Relaxed point defects in Ga27As25N2 (P1)

Each is one defect in a periodic cell, named by the atoms that it adds and removes. Nearby atoms may have rearranged, and its site needn't be the most stable one. Unless it was free, the lattice is the bulk crystal's, which may come from another functional.

N in place of one Ga atom (As50Ga53N5, charge +1, atomic moments summing to 0.6 μB), loosely relaxed in r2SCAN:
108
Lattice="-3.4308 -11.3459 -0.0003 -13.6533 0.0002 0.0024 1.1922 5.8297 -15.1115" pbc="T T T"
Ga -5.633 5.818 -15.094
As -12.457 3.721 -13.894
As -14.742 -3.82 -13.83
As -7.901 -3.822 -13.8
As -13.601 -0.079 -13.841
As -6.741 -0.107 -13.809
As -5.656 3.73 -13.82
Ga -5.628 -4.528 -13.28
Ga -4.459 -0.8 -13.277
Ga -11.323 -0.747 -13.319
Ga -3.35 3.037 -13.328
Ga -10.21 3.058 -13.285
Ga -12.497 -4.505 -13.239
As -5.582 -6.615 -12.022
As -11.323 -2.787 -11.971
As -10.157 0.972 -12.05
As -3.346 0.977 -12.031
As -4.453 -2.866 -11.926
As -12.603 -6.553 -11.827
Ga -9.015 -3.482 -11.656
Ga -7.862 0.264 -11.674
Ga -1.052 0.277 -11.695
Ga 0.185 4.036 -11.7
Ga -2.11 -3.532 -11.638
Ga -6.786 4.073 -11.649
As -9.023 -5.571 -10.408
As -7.851 -1.787 -10.356
As -1.061 -1.761 -10.355
As -6.726 1.998 -10.396
As 0.095 1.99 -10.404
As -15.579 -5.664 -10.347
N -13.617 -6.276 -9.919
Ga -6.755 -6.288 -9.911
Ga -4.438 1.325 -9.876
Ga -11.264 1.366 -9.926
Ga -12.472 -2.482 -9.824
Ga -5.59 -2.475 -9.771
As -12.637 -4.802 -8.738
As -10.208 3.261 -8.673
As -5.59 -4.634 -8.591
As -11.265 -0.678 -8.547
As -4.442 -0.687 -8.518
As -3.367 3.054 -8.518
Ga -10.23 -5.326 -8.317
Ga -3.249 -5.308 -8.263
Ga -7.9 2.429 -8.32
Ga -1.045 2.356 -8.282
Ga -8.948 -1.45 -8.216
Ga -2.116 -1.45 -8.187
As -9.079 -3.595 -7.021
As -2.215 -3.57 -6.956
As -7.986 0.406 -6.952
As -10.216 -7.294 -6.889
As -3.384 -7.305 -6.899
As -1.101 0.362 -6.915
Ga -13.708 -4.607 -6.462
Ga -6.86 -4.568 -6.453
Ga -12.351 -0.064 -6.417
Ga -5.564 -0.029 -6.409
Ga -14.699 -7.952 -6.298
Ga -7.871 -7.986 -6.278
As -12.542 -2.488 -5.51
As -5.783 -2.43 -5.461
N -13.708 -6.347 -5.364
N -6.893 -6.337 -5.365
N -4.559 1.448 -5.356
N -11.363 1.452 -5.394
Ga -11.767 -6.834 -4.987
Ga -4.955 -6.83 -5.013
Ga -9.478 0.802 -5.004
Ga -2.66 0.796 -5.007
Ga -10.298 -3.151 -4.944
Ga -3.529 -3.128 -4.94
As -11.472 -8.963 -3.797
As -4.648 -8.953 -3.827
As -10.287 -5.262 -3.773
As -3.473 -5.266 -3.804
As -9.198 -1.334 -3.771
As -2.384 -1.335 -3.779
Ga -15.858 -9.671 -3.674
Ga -9.03 -9.672 -3.634
Ga -14.707 -5.969 -3.635
Ga -7.878 -5.966 -3.632
Ga -13.712 -2.09 -3.42
Ga -6.881 -2.056 -3.358
As -14.798 -7.977 -2.235
As -7.962 -7.967 -2.224
As -13.697 -4.209 -2.205
As -6.881 -4.201 -2.193
As -12.545 -0.33 -2.207
As -5.721 -0.308 -2.147
Ga -4.578 -4.865 -1.667
Ga -12.533 -8.664 -1.621
Ga -5.692 -8.657 -1.649
Ga -11.388 -4.841 -1.627
Ga -10.293 -1.064 -1.626
Ga -3.463 -1.054 -1.63
As -3.464 -3.136 -0.374
As -12.577 -10.717 -0.288
As -5.739 -10.694 -0.328
As -11.405 -6.922 -0.347
As -4.589 -6.922 -0.347
As -10.247 -3.117 -0.31
Ga -15.934 -7.608 -0.063
Ga -9.093 -7.614 -0.044
Ga -14.814 -3.859 -0.044
Ga -7.945 -3.873 -0.004
Ga -13.65 -0.005 -0.036

N in place of one Ga atom (As50Ga53N5, charge -1, atomic moments summing to 0.7 μB), loosely relaxed in r2SCAN:
108
Lattice="-3.4308 -11.3459 -0.0003 -13.6533 0.0002 0.0024 1.1922 5.8297 -15.1115" pbc="T T T"
Ga -13.613 1.964 -15.078
Ga 1.181 5.784 -15.073
As -5.658 3.697 -13.895
As -14.766 -3.832 -13.802
As -7.928 -3.841 -13.825
As -13.617 -0.113 -13.834
As -6.776 -0.11 -13.847
As -12.481 3.701 -13.813
Ga -10.203 2.999 -13.354
Ga -3.385 3.022 -13.363
Ga -12.49 -4.526 -13.327
Ga -5.659 -4.534 -13.294
Ga -11.329 -0.76 -13.323
Ga -4.495 -0.781 -13.32
As -12.52 -6.606 -12.081
As -3.365 0.972 -12.057
As -5.683 -6.625 -12.047
As -11.355 -2.809 -12.012
As -4.529 -2.815 -11.976
As -10.203 0.962 -12.039
Ga -6.793 4.044 -11.752
Ga -9.055 -3.502 -11.683
Ga -7.906 0.261 -11.706
Ga -1.058 0.283 -11.676
Ga 0.061 4.039 -11.674
Ga -2.222 -3.503 -11.65
As -9.097 -5.591 -10.435
As -2.229 -5.585 -10.404
As -7.921 -1.785 -10.385
As -1.078 -1.771 -10.379
As -6.778 1.998 -10.441
As 0.108 1.984 -10.385
Ga -13.636 -6.402 -9.911
Ga -6.826 -6.289 -9.916
Ga -4.498 1.35 -9.924
Ga -5.668 -2.466 -9.81
Ga -12.45 -2.449 -9.838
Ga -11.221 1.409 -9.846
As -12.523 -4.609 -8.656
As -5.687 -4.604 -8.617
As -11.298 -0.692 -8.569
As -4.524 -0.664 -8.586
As -3.316 3.015 -8.578
Ga -8.038 2.348 -8.369
As -10.322 3.105 -8.368
Ga -3.409 -5.385 -8.271
Ga -10.206 -5.271 -8.281
Ga -2.204 -1.357 -8.269
Ga -8.984 -1.45 -8.225
Ga -0.971 2.444 -8.233
As -10.07 -7.406 -7.088
As -2.416 -3.478 -7.084
As -9.037 -3.591 -7.003
As -7.966 0.363 -6.955
As -1.103 0.364 -6.959
As -3.209 -7.316 -6.854
Ga -13.784 -3.99 -6.672
Ga -6.856 -4.575 -6.454
Ga -7.798 -8.036 -6.35
Ga -12.366 -0.142 -6.397
Ga -5.571 -0.072 -6.428
N -12.998 -6.383 -5.537
As -5.767 -2.452 -5.464
N -6.888 -6.362 -5.398
As -12.536 -2.411 -5.377
N -4.534 1.399 -5.383
Ga -4.925 -6.88 -5.19
N -13.898 -5.667 -5.218
N -11.421 0.976 -5.214
Ga -9.561 0.656 -5.052
Ga -11.184 -7.129 -4.997
Ga -10.285 -3.195 -4.964
Ga -2.62 0.776 -5.046
Ga -3.514 -3.099 -4.942
As -4.632 -8.963 -3.86
As -11.443 -9.177 -3.8
As -10.195 -5.301 -3.768
As -3.618 -5.236 -3.813
As -9.163 -1.422 -3.751
As -2.373 -1.33 -3.76
Ga -15.864 -9.77 -3.735
Ga -8.983 -9.769 -3.649
Ga -7.795 -6.017 -3.644
Ga -14.982 -5.853 -3.351
Ga -6.864 -2.12 -3.357
Ga -13.727 -2.036 -3.316
As -14.809 -8.027 -2.288
As -7.954 -8.024 -2.25
As -6.88 -4.246 -2.181
As -13.713 -4.171 -2.13
As -5.694 -0.375 -2.148
As -12.567 -0.308 -2.098
Ga -12.521 -8.667 -1.677
Ga -5.672 -8.693 -1.682
Ga -11.409 -4.913 -1.673
Ga -10.311 -1.093 -1.652
Ga -4.602 -4.877 -1.631
Ga -3.444 -1.087 -1.611
As -12.585 -10.711 -0.363
As -11.411 -6.955 -0.364
As -4.582 -6.955 -0.365
As -10.301 -3.171 -0.389
As -3.442 -3.167 -0.366
As -5.738 -10.709 -0.322
Ga -15.925 -7.654 -0.079
Ga -9.094 -7.642 -0.078
Ga -8.007 -3.892 -0.039
Ga -6.842 -0.023 -0.019

N in place of one Ga atom (As50Ga53N5, charge -3, atomic moments summing to 0.6 μB), loosely relaxed in r2SCAN:
108
Lattice="-3.4308 -11.3459 -0.0003 -13.6533 0.0002 0.0024 1.1922 5.8297 -15.1115" pbc="T T T"
Ga -15.869 -5.493 -15.105
As -12.458 3.724 -13.885
As -5.656 3.736 -13.884
As -14.733 -3.809 -13.796
As -7.918 -3.813 -13.84
As -13.597 -0.071 -13.819
As -6.807 -0.069 -13.843
Ga -3.379 3.039 -13.388
Ga -5.651 -4.509 -13.329
Ga -12.405 -4.402 -13.269
Ga -11.329 -0.864 -13.288
Ga -4.533 -0.747 -13.33
Ga -10.188 3.036 -13.326
As -5.653 -6.608 -12.086
As -12.502 -6.548 -12.061
As -3.393 1.001 -12.078
As -4.538 -2.796 -12.008
As -10.227 0.955 -12.05
As -11.447 -2.752 -11.788
Ga -9.143 -3.445 -11.743
Ga -2.203 -3.355 -11.651
Ga -1.137 0.17 -11.672
Ga -7.925 0.273 -11.673
Ga 0.093 4.049 -11.717
Ga -6.776 4.079 -11.711
As -2.244 -5.517 -10.465
As 0.026 1.969 -10.45
As -9.043 -5.538 -10.45
As -14.436 -1.855 -10.435
As -7.892 -1.802 -10.39
As -6.758 2.009 -10.417
Ga -6.79 -6.267 -9.944
Ga -13.603 -6.095 -9.887
Ga -11.38 1.181 -9.864
Ga -4.472 1.305 -9.901
Ga -5.62 -2.435 -9.809
As -5.645 -4.599 -8.608
As -4.376 -0.717 -8.559
As -10.245 3.077 -8.571
As -3.383 3.06 -8.564
As -12.373 -4.282 -8.499
As -11.354 -1.018 -8.457
Ga -1.947 -1.495 -8.357
Ga -3.32 -5.256 -8.296
Ga -10.136 -5.211 -8.29
Ga -1.058 2.344 -8.301
Ga -7.926 2.376 -8.3
N -12.465 -2.467 -8.157
Ga -8.946 -1.5 -8.22
As -10.227 -7.261 -6.957
As -3.367 -7.294 -6.95
As -2.144 -3.569 -7.015
As -1.059 0.331 -6.959
As -7.949 0.351 -6.962
As -8.967 -3.584 -6.941
Ga -13.615 -4.59 -6.379
Ga -6.789 -4.548 -6.42
Ga -12.282 -0.056 -6.357
Ga -5.509 -0.065 -6.447
Ga -14.667 -7.994 -6.281
Ga -7.867 -7.983 -6.3
As -5.702 -2.435 -5.476
N -6.856 -6.34 -5.384
As -12.569 -2.433 -5.446
N -4.518 1.445 -5.392
N -13.709 -6.386 -5.342
N -11.337 1.484 -5.334
Ga -4.914 -6.84 -5.06
Ga -2.612 0.781 -5.071
Ga -11.758 -6.839 -5.049
Ga -10.324 -3.121 -4.955
Ga -3.439 -3.121 -4.999
Ga -9.449 0.797 -5.029
As -11.444 -8.954 -3.846
As -4.625 -8.957 -3.85
As -10.285 -5.264 -3.824
As -3.451 -5.255 -3.833
As -9.177 -1.329 -3.777
As -2.332 -1.329 -3.787
Ga -9.004 -9.676 -3.693
Ga -7.866 -5.967 -3.677
Ga -15.836 -9.651 -3.643
Ga -14.7 -5.983 -3.638
Ga -13.664 -2.058 -3.362
Ga -6.852 -2.054 -3.399
As -7.964 -7.964 -2.253
As -14.793 -7.958 -2.206
As -13.704 -4.207 -2.206
As -6.88 -4.198 -2.221
As -12.535 -0.29 -2.155
As -5.709 -0.298 -2.181
Ga -12.505 -8.645 -1.675
Ga -5.684 -8.644 -1.681
Ga -11.395 -4.86 -1.686
Ga -4.568 -4.859 -1.701
Ga -3.451 -1.05 -1.67
Ga -10.277 -1.037 -1.642
As -5.726 -10.688 -0.362
As -11.422 -6.906 -0.37
As -4.589 -6.908 -0.372
As -10.285 -3.124 -0.385
As -3.441 -3.133 -0.408
As -12.571 -10.675 -0.344
Ga -9.116 -7.61 -0.081
Ga -15.925 -7.604 -0.027
Ga -14.795 -3.876 -0.034
Ga -7.986 -3.851 -0.048
Ga -6.833 0.011 -0.03

As in place of one Ga atom (As51Ga53N4, charge +2), relaxed in r2SCAN:
108
Lattice="-3.4308 -11.3459 -0.0003 -13.6533 0.0002 0.0024 1.1922 5.8297 -15.1115" pbc="T T T"
Ga -9.056 -5.516 -15.108
As -12.471 3.721 -13.905
As -5.637 3.717 -13.879
As -14.752 -3.809 -13.834
As -7.91 -3.815 -13.806
As -13.602 -0.079 -13.839
As -6.764 -0.092 -13.831
Ga -10.231 2.988 -13.385
Ga -3.356 3.023 -13.36
Ga -5.639 -4.514 -13.302
Ga -12.485 -4.449 -13.307
Ga -4.485 -0.764 -13.305
Ga -11.326 -0.746 -13.326
As -12.456 -6.617 -12.098
As -5.65 -6.607 -12.052
As -10.156 0.972 -12.054
As -11.323 -2.784 -11.972
As -4.509 -2.815 -11.952
As -3.344 0.98 -12.04
Ga 0.077 4.005 -11.761
Ga -9.015 -3.48 -11.663
Ga -2.179 -3.445 -11.694
Ga -7.862 0.261 -11.686
Ga -1.053 0.278 -11.698
Ga -6.682 4.035 -11.693
As -9.028 -5.57 -10.416
As -2.25 -5.57 -10.422
As -7.866 -1.78 -10.359
As -1.063 -1.761 -10.355
As -6.714 1.984 -10.408
As 0.087 2 -10.404
As -13.606 -6.288 -9.93
Ga -6.764 -6.29 -9.91
Ga -11.295 1.296 -9.942
Ga -4.425 1.319 -9.882
Ga -5.607 -2.454 -9.772
Ga -12.452 -2.409 -9.83
As -12.479 -4.593 -8.557
As -5.647 -4.609 -8.583
As -11.256 -0.682 -8.522
As -4.44 -0.687 -8.519
As -10.173 3.015 -8.531
As -3.366 3.054 -8.522
Ga -10.123 -5.306 -8.274
Ga -7.8 2.364 -8.284
Ga -1.049 2.355 -8.28
Ga -3.34 -5.276 -8.216
Ga -8.929 -1.453 -8.208
Ga -2.118 -1.443 -8.188
As -9.04 -3.568 -6.975
As -2.209 -3.564 -6.959
As -10.196 -7.292 -6.889
As -3.382 -7.305 -6.903
As -7.953 0.37 -6.918
As -1.104 0.364 -6.914
Ga -13.712 -4.554 -6.37
Ga -6.845 -4.551 -6.419
Ga -12.366 -0.056 -6.4
Ga -5.536 -0.052 -6.394
Ga -7.854 -7.99 -6.276
Ga -14.724 -7.964 -6.233
As -12.54 -2.457 -5.46
N -6.881 -6.336 -5.365
As -5.75 -2.433 -5.443
N -4.55 1.445 -5.356
N -11.371 1.455 -5.374
N -13.709 -6.342 -5.35
Ga -11.769 -6.834 -4.996
Ga -4.947 -6.831 -5.007
Ga -9.479 0.805 -4.996
Ga -2.654 0.799 -5.002
Ga -10.297 -3.139 -4.922
Ga -3.504 -3.127 -4.925
As -11.47 -8.956 -3.81
As -4.645 -8.952 -3.824
As -10.282 -5.27 -3.797
As -3.466 -5.267 -3.804
As -9.191 -1.322 -3.765
As -2.372 -1.326 -3.772
Ga -15.864 -9.665 -3.656
Ga -9.026 -9.669 -3.641
Ga -14.711 -5.967 -3.623
Ga -7.871 -5.97 -3.637
Ga -13.712 -2.067 -3.381
Ga -6.874 -2.053 -3.357
As -14.795 -7.972 -2.232
As -7.965 -7.965 -2.229
As -13.699 -4.206 -2.209
As -6.876 -4.204 -2.207
As -12.544 -0.31 -2.188
As -5.718 -0.301 -2.157
Ga -5.696 -8.652 -1.652
Ga -11.398 -4.868 -1.668
Ga -4.576 -4.862 -1.673
Ga -12.528 -8.654 -1.639
Ga -10.297 -1.053 -1.634
Ga -3.465 -1.05 -1.634
As -11.41 -6.922 -0.352
As -4.594 -6.916 -0.355
As -10.259 -3.139 -0.381
As -3.453 -3.137 -0.387
As -12.565 -10.705 -0.319
As -5.739 -10.689 -0.335
Ga -15.94 -7.596 -0.071
Ga -9.101 -7.614 -0.055
Ga -14.814 -3.869 -0.055
Ga -7.963 -3.876 -0.038
Ga -0.003 0.002 -0.037

As in place of one Ga atom (As51Ga53N4, charge +1, atomic moments summing to 0.6 μB), relaxed in r2SCAN:
108
Lattice="-3.4308 -11.3459 -0.0003 -13.6533 0.0002 0.0024 1.1922 5.8297 -15.1115" pbc="T T T"
As -12.46 3.713 -13.888
As -5.62 3.713 -13.895
As -14.744 -3.808 -13.822
As -7.915 -3.813 -13.807
As -13.602 -0.076 -13.831
As -6.772 -0.083 -13.831
Ga -12.457 -4.442 -13.352
Ga -10.198 3.007 -13.396
Ga -3.349 3.023 -13.368
Ga -5.645 -4.512 -13.292
Ga -4.493 -0.754 -13.307
Ga -11.322 -0.74 -13.318
As -12.417 -6.587 -12.208
As -5.649 -6.613 -12.054
As -11.328 -2.782 -11.972
As -4.514 -2.801 -11.962
As -10.165 0.99 -12.045
As -3.348 0.985 -12.039
Ga -9.022 -3.48 -11.661
Ga -2.191 -3.451 -11.684
Ga -7.872 0.274 -11.683
Ga -1.054 0.28 -11.686
Ga -6.701 4.045 -11.733
Ga 0.087 4.024 -11.742
As -9.039 -5.575 -10.425
As -2.264 -5.551 -10.415
As -7.873 -1.773 -10.361
As -1.062 -1.764 -10.354
As -6.732 2.007 -10.408
As 0.095 2.001 -10.4
As -13.594 -6.324 -9.949
Ga -6.774 -6.286 -9.916
Ga -11.283 1.307 -9.903
Ga -4.443 1.327 -9.884
Ga -5.615 -2.457 -9.777
Ga -12.453 -2.428 -9.811
As -12.485 -4.587 -8.554
As -5.652 -4.61 -8.583
As -11.261 -0.693 -8.52
As -4.441 -0.687 -8.528
As -3.368 3.055 -8.526
As -10.213 2.974 -8.432
Ga -10.144 -5.299 -8.282
Ga -7.844 2.355 -8.279
Ga -1.046 2.358 -8.279
Ga -3.343 -5.279 -8.223
Ga -8.932 -1.454 -8.204
Ga -2.117 -1.446 -8.189
As -9.039 -3.577 -6.98
As -2.208 -3.568 -6.958
As -10.202 -7.298 -6.905
As -3.379 -7.306 -6.896
As -7.936 0.36 -6.915
As -1.103 0.364 -6.916
Ga -13.699 -4.557 -6.383
Ga -6.848 -4.551 -6.421
Ga -12.363 -0.064 -6.388
Ga -5.53 -0.06 -6.396
Ga -7.859 -7.989 -6.281
Ga -14.717 -7.991 -6.207
N -6.881 -6.339 -5.365
As -12.553 -2.445 -5.443
As -5.741 -2.438 -5.442
N -4.544 1.444 -5.36
N -13.71 -6.339 -5.349
N -11.382 1.428 -5.335
Ga -11.767 -6.834 -5.018
Ga -4.946 -6.836 -5.012
Ga -9.478 0.794 -4.999
Ga -2.648 0.798 -5.003
Ga -10.306 -3.139 -4.935
Ga -3.497 -3.128 -4.924
As -11.463 -8.952 -3.832
As -4.644 -8.954 -3.814
As -10.285 -5.274 -3.809
As -3.466 -5.268 -3.804
As -9.189 -1.333 -3.772
As -2.367 -1.326 -3.765
Ga -15.867 -9.687 -3.625
Ga -9.023 -9.668 -3.647
Ga -14.711 -5.964 -3.623
Ga -7.874 -5.97 -3.641
Ga -13.705 -2.062 -3.363
Ga -6.87 -2.055 -3.36
As -14.798 -7.968 -2.227
As -7.968 -7.964 -2.227
As -13.697 -4.209 -2.205
As -6.874 -4.207 -2.21
As -12.545 -0.318 -2.15
As -5.713 -0.3 -2.161
Ga -12.517 -8.639 -1.669
Ga -11.392 -4.865 -1.68
Ga -4.574 -4.862 -1.674
Ga -5.699 -8.652 -1.645
Ga -10.286 -1.052 -1.639
Ga -3.461 -1.048 -1.63
As -12.549 -10.68 -0.363
As -11.413 -6.914 -0.357
As -4.592 -6.913 -0.353
As -10.258 -3.143 -0.398
As -3.442 -3.14 -0.39
As -5.74 -10.689 -0.324
Ga -15.938 -7.599 -0.058
Ga -9.106 -7.611 -0.053
Ga -14.803 -3.867 -0.047
Ga -7.965 -3.873 -0.043
Ga -6.816 0.001 -0.004
Ga -0.003 -0.004 -0.006

Ga in place of one N atom (As50Ga55N3, charge +2), loosely relaxed in r2SCAN:
108
Lattice="-3.4308 -11.3459 -0.0003 -13.6533 0.0002 0.0024 1.1922 5.8297 -15.1115" pbc="T T T"
Ga -5.679 5.763 -15.007
As -12.448 3.715 -13.904
As -14.751 -3.809 -13.817
As -7.925 -3.83 -13.822
As -13.607 -0.081 -13.843
As -6.775 -0.108 -13.845
As -5.651 3.657 -13.825
Ga -10.183 3.022 -13.38
Ga -3.355 3.012 -13.373
Ga -12.494 -4.521 -13.279
Ga -5.648 -4.505 -13.333
Ga -11.33 -0.76 -13.312
Ga -4.491 -0.746 -13.322
As -12.486 -6.626 -12.06
As -5.627 -6.602 -12.129
As -10.171 0.982 -12.066
As -11.358 -2.799 -11.976
As -4.51 -2.797 -12.011
As -3.345 0.981 -12.037
Ga 0.1 4.06 -11.759
Ga -9.05 -3.487 -11.68
Ga -2.216 -3.495 -11.681
Ga -7.889 0.255 -11.7
Ga -1.047 0.276 -11.69
Ga -6.759 4.029 -11.693
As -9.042 -5.577 -10.444
As -2.215 -5.579 -10.438
As -7.883 -1.787 -10.39
As -1.084 -1.777 -10.386
As -6.734 1.973 -10.408
As 0.106 2.021 -10.443
Ga -6.747 -6.223 -10.026
Ga -13.611 -6.291 -9.929
Ga -11.27 1.328 -9.92
Ga -4.448 1.337 -9.88
Ga -12.485 -2.469 -9.806
Ga -5.613 -2.457 -9.849
As -12.484 -4.612 -8.606
As -5.638 -4.575 -8.632
As -11.297 -0.698 -8.591
As -3.337 3.139 -8.64
As -4.468 -0.697 -8.532
As -10.183 3.044 -8.544
Ga -10.164 -5.259 -8.315
Ga -3.329 -5.258 -8.307
Ga -9.011 -1.491 -8.281
Ga -7.856 2.336 -8.299
Ga -1.03 2.412 -8.335
Ga -2.137 -1.456 -8.222
As -10.192 -7.287 -6.963
As -9.035 -3.563 -7.004
As -2.186 -3.565 -6.999
As -8.064 0.319 -6.979
As -0.99 0.353 -7.046
As -3.35 -7.274 -6.947
Ga -6.807 -4.443 -6.481
Ga -7.702 -7.629 -6.425
Ga -13.651 -4.54 -6.448
Ga -5.804 -0.399 -6.446
Ga -12.281 -0.08 -6.428
Ga -14.672 -7.983 -6.308
N -13.68 -6.329 -5.394
N -6.794 -6.154 -5.409
As -5.725 -2.543 -5.374
As -12.543 -2.429 -5.447
N -11.365 1.44 -5.373
Ga -4.493 1.499 -5.43
Ga -11.735 -6.814 -5.07
Ga -4.875 -6.748 -5.071
Ga -10.289 -3.146 -4.961
Ga -3.413 -3.125 -4.959
Ga -2.108 0.705 -4.96
Ga -9.495 0.754 -5.015
As -11.612 -8.928 -3.801
As -4.505 -8.841 -3.793
As -10.267 -5.274 -3.824
As -3.403 -5.241 -3.805
As -9.193 -1.35 -3.761
Ga -14.655 -5.96 -3.668
Ga -7.859 -5.951 -3.697
As -2.299 -1.361 -3.729
Ga -15.777 -9.659 -3.639
Ga -9.388 -9.756 -3.303
Ga -13.609 -2.09 -3.333
Ga -6.912 -2.128 -3.318
As -7.961 -7.996 -2.311
As -14.792 -7.929 -2.217
As -6.873 -4.265 -2.176
As -13.664 -4.232 -2.2
As -12.522 -0.283 -2.159
As -5.766 -0.425 -2.032
Ga -5.684 -8.659 -1.672
Ga -11.361 -4.879 -1.682
Ga -4.545 -4.86 -1.688
Ga -12.568 -8.652 -1.581
Ga -10.281 -1.069 -1.626
Ga -3.44 -1.045 -1.617
As -5.724 -10.674 -0.351
As -11.403 -6.919 -0.358
As -4.603 -6.905 -0.371
As -10.257 -3.152 -0.39
As -3.429 -3.144 -0.394
As -12.579 -10.706 -0.307
Ga -9.104 -7.643 -0.075
Ga -2.303 -7.608 -0.054
Ga -14.789 -3.87 -0.048
Ga -7.977 -3.895 -0.029
Ga -13.642 0.001 -0.006

Ga in place of one N atom (As50Ga55N3, charge +4), loosely relaxed in r2SCAN:
108
Lattice="-3.4308 -11.3459 -0.0003 -13.6533 0.0002 0.0024 1.1922 5.8297 -15.1115" pbc="T T T"
Ga -12.447 5.823 -15.095
Ga -9.089 -5.533 -15.037
As -12.457 3.709 -13.889
As -5.641 3.697 -13.86
As -14.744 -3.809 -13.818
As -7.915 -3.81 -13.81
As -13.602 -0.081 -13.829
As -6.77 -0.067 -13.821
Ga -10.191 3.032 -13.363
Ga -3.372 3.017 -13.379
Ga -12.487 -4.509 -13.277
Ga -5.661 -4.524 -13.313
Ga -11.331 -0.755 -13.297
Ga -4.502 -0.745 -13.32
As -12.492 -6.611 -12.058
As -5.64 -6.632 -12.093
As -10.187 0.991 -12.05
As -3.332 0.981 -12.057
As -11.354 -2.796 -11.965
As -4.497 -2.813 -12.029
Ga -9.054 -3.485 -11.683
Ga -2.202 -3.508 -11.684
Ga -7.908 0.273 -11.702
Ga -1.042 0.276 -11.687
Ga -6.766 4.062 -11.74
Ga 0.1 4.052 -11.744
As -9.068 -5.577 -10.427
As -2.216 -5.586 -10.437
As -7.898 -1.776 -10.392
As -1.064 -1.787 -10.405
As -6.762 2.01 -10.434
As 0.098 2.011 -10.427
Ga -6.789 -6.2 -10.013
Ga -4.506 1.322 -9.963
Ga -13.607 -6.279 -9.928
Ga -5.671 -2.559 -9.92
Ga -11.271 1.342 -9.903
Ga -12.474 -2.468 -9.805
As -12.505 -4.596 -8.592
As -5.634 -4.618 -8.597
As -4.424 -0.758 -8.649
As -11.307 -0.685 -8.577
As -3.349 3.041 -8.532
As -10.195 3.063 -8.528
Ga -3.317 -5.298 -8.31
Ga -10.188 -5.203 -8.315
Ga -9.023 -1.479 -8.281
Ga -7.873 2.364 -8.334
Ga -0.975 2.391 -8.297
Ga -2.088 -1.537 -8.244
As -2.19 -3.61 -6.992
As -9.034 -3.539 -6.983
As -0.999 0.302 -7.044
As -8.055 0.364 -6.984
As -3.349 -7.285 -6.91
As -10.27 -7.247 -6.947
Ga -5.916 -0.643 -6.722
Ga -7.881 -7.328 -6.548
Ga -6.813 -4.405 -6.459
Ga -3.979 1.196 -6.491
Ga -13.651 -4.549 -6.424
Ga -12.249 -0.104 -6.386
Ga -14.663 -7.986 -6.282
N -13.696 -6.329 -5.367
N -6.829 -6.154 -5.374
As -12.547 -2.44 -5.43
N -11.356 1.436 -5.354
As -5.693 -2.541 -5.332
Ga -4.905 -6.771 -5.063
Ga -11.767 -6.771 -5.001
Ga -3.392 -3.181 -4.954
Ga -9.486 0.759 -4.978
Ga -10.298 -3.133 -4.941
Ga -2.028 0.585 -4.868
As -11.602 -8.9 -3.797
As -4.551 -8.862 -3.786
As -3.43 -5.276 -3.785
As -10.277 -5.25 -3.79
As -2.277 -1.45 -3.689
As -9.209 -1.334 -3.747
Ga -15.781 -9.674 -3.616
Ga -14.675 -5.974 -3.636
Ga -7.875 -5.887 -3.646
Ga -13.579 -2.124 -3.297
Ga -6.932 -2.056 -3.315
Ga -9.397 -9.574 -3.097
As -14.798 -7.946 -2.204
As -7.921 -7.898 -2.228
As -13.67 -4.255 -2.174
As -6.871 -4.195 -2.173
As -5.717 -0.374 -2.078
As -12.533 -0.294 -2.139
Ga -4.567 -4.856 -1.675
Ga -5.675 -8.663 -1.626
Ga -12.566 -8.635 -1.563
Ga -11.372 -4.875 -1.641
Ga -3.425 -1.058 -1.589
Ga -10.287 -1.05 -1.6
As -4.594 -6.9 -0.357
As -3.437 -3.155 -0.383
As -10.271 -3.137 -0.374
As -12.57 -10.694 -0.302
As -5.723 -10.691 -0.327
As -11.398 -6.915 -0.33
Ga -15.949 -7.602 -0.037
Ga -9.097 -7.595 -0.024
Ga -14.793 -3.872 -0.03
Ga -7.988 -3.861 -0.025
